Relaxed surfaces of PbYCuS3 (Pnma)

Miller indices refer to the conventional cell with roughly a = 10.2 Å, b = 3.9 Å, c = 12.9 Å. A slab's termination, or an adsorbate's site, needn't be the most stable one. Unless it was free, the lattice is the bulk crystal's, which may come from another functional.

A (001) slab (8 Cu, 8 Pb, 24 S and 8 Y atoms), relaxed in r2SCAN+rVV10:
48
Lattice="7.8094 0 0 0 10.2299 0 0 0 28.1799" pbc="T T F"
Pb 4.696 2.696 8.016
Pb 6.768 7.193 8.224
S 2.967 0.837 9.035
S 6.733 0.901 9.033
S 6.804 4.624 9.126
S 3.015 4.648 9.167
S 1.005 7.826 9.873
S 4.833 7.82 9.958
Cu 2.933 2.711 10.372
Cu 6.801 2.691 10.465
Y 0.946 0.203 10.702
Y 4.871 0.157 10.828
Y 1.015 5.27 10.908
Y 4.874 5.294 11.021
Cu 6.854 7.828 11.234
Cu 2.891 7.813 11.315
S 0.987 2.696 11.768
S 4.873 2.694 11.864
S 2.874 9.719 12.594
S 6.859 9.731 12.6
S 2.904 6.019 12.731
S 6.881 6.035 12.698
Pb 2.885 2.312 14.096
Pb 6.826 2.285 14.08
Pb 0.984 7.945 14.1
Pb 4.924 7.918 14.084
S 4.905 4.211 15.449
S 0.929 4.195 15.482
S 0.95 0.499 15.58
S 4.935 0.511 15.586
S 2.936 7.536 16.316
S 6.823 7.534 16.412
Cu 0.956 2.402 16.946
Cu 4.919 2.417 16.865
Y 2.935 4.936 17.159
Y 6.794 4.96 17.272
Y 2.938 10.073 17.352
Y 6.863 10.027 17.478
Cu 1.009 7.539 17.715
Cu 4.877 7.519 17.808
S 2.976 2.41 18.222
S 6.805 2.404 18.307
S 4.795 5.582 19.013
S 1.006 5.605 19.054
S 1.076 9.329 19.147
S 4.842 9.393 19.145
Pb 1.041 3.037 19.956
Pb 3.113 7.534 20.164

A (001) slab (16 Cu, 16 Pb, 48 S and 16 Y atoms), relaxed in r2SCAN+rVV10 with the first 52 atoms held:
96
Lattice="7.8094 0 0 0 10.2299 0 0 0 41.0492" pbc="T T F"
Pb 2.929 2.259 14.085
Pb 6.833 2.259 14.085
Pb 0.976 7.971 14.095
Pb 4.881 7.971 14.095
S 0.976 4.184 15.458
S 4.881 4.184 15.458
S 0.976 0.49 15.605
S 4.881 0.49 15.605
S 2.929 7.538 16.341
S 6.833 7.538 16.341
Cu 0.976 2.405 16.918
Cu 4.881 2.405 16.918
Y 2.929 4.937 17.176
Y 6.833 4.937 17.176
Y 2.929 10.052 17.438
Y 6.833 10.052 17.438
Cu 0.976 7.52 17.696
Cu 4.881 7.52 17.696
S 2.929 2.423 18.274
S 6.833 2.423 18.274
S 0.976 5.605 19.01
S 4.881 5.605 19.01
S 0.976 9.299 19.157
S 4.881 9.299 19.157
Pb 0.976 2.856 20.519
Pb 4.881 2.856 20.519
Pb 2.929 7.374 20.53
Pb 6.833 7.374 20.53
S 2.929 0.931 21.892
S 6.833 0.931 21.892
S 2.929 4.625 22.04
S 6.833 4.625 22.04
S 0.976 7.807 22.775
S 4.881 7.807 22.775
Cu 2.929 2.71 23.353
Cu 6.833 2.71 23.353
Y 0.976 0.178 23.611
Y 4.881 0.178 23.611
Y 0.976 5.293 23.873
Y 4.881 5.293 23.873
Cu 2.929 7.825 24.131
Cu 6.833 7.825 24.131
S 0.976 2.692 24.708
S 4.881 2.692 24.708
S 2.929 9.74 25.444
S 6.833 9.74 25.444
S 2.929 6.046 25.592
S 6.833 6.046 25.592
Pb 2.929 2.259 26.954
Pb 6.833 2.259 26.954
Pb 0.976 7.971 26.965
Pb 4.881 7.971 26.965
Pb 4.696 2.726 8.016
Pb 6.771 7.204 8.222
S 2.972 0.857 9.034
S 6.735 0.918 9.025
S 6.805 4.64 9.129
S 3.019 4.663 9.179
S 1.005 7.84 9.873
S 4.838 7.833 9.959
Cu 2.936 2.724 10.381
Cu 6.806 2.703 10.463
Y 0.946 0.222 10.69
Y 4.878 0.171 10.815
Y 1.015 5.284 10.921
Y 4.879 5.313 11.036
Cu 6.857 7.844 11.238
Cu 2.892 7.825 11.312
S 0.984 2.705 11.774
S 4.884 2.703 11.869
S 2.877 9.739 12.58
S 6.863 9.751 12.603
S 2.904 6.035 12.731
S 6.886 6.052 12.702
S 0.923 4.177 28.347
S 4.906 4.195 28.318
S 0.946 0.479 28.446
S 4.933 0.491 28.469
S 2.925 7.527 29.18
S 6.826 7.525 29.275
Cu 4.917 2.405 29.738
Cu 0.953 2.386 29.812
Y 2.93 4.917 30.013
Y 6.794 4.946 30.128
Y 2.932 10.058 30.234
Y 6.863 10.008 30.359
Cu 1.004 7.527 30.586
Cu 4.873 7.506 30.668
S 2.972 2.397 31.09
S 6.805 2.39 31.176
S 1.005 5.589 31.92
S 4.79 5.567 31.871
S 1.074 9.312 32.025
S 4.838 9.373 32.015
Pb 1.038 3.026 32.827
Pb 3.113 7.504 33.034
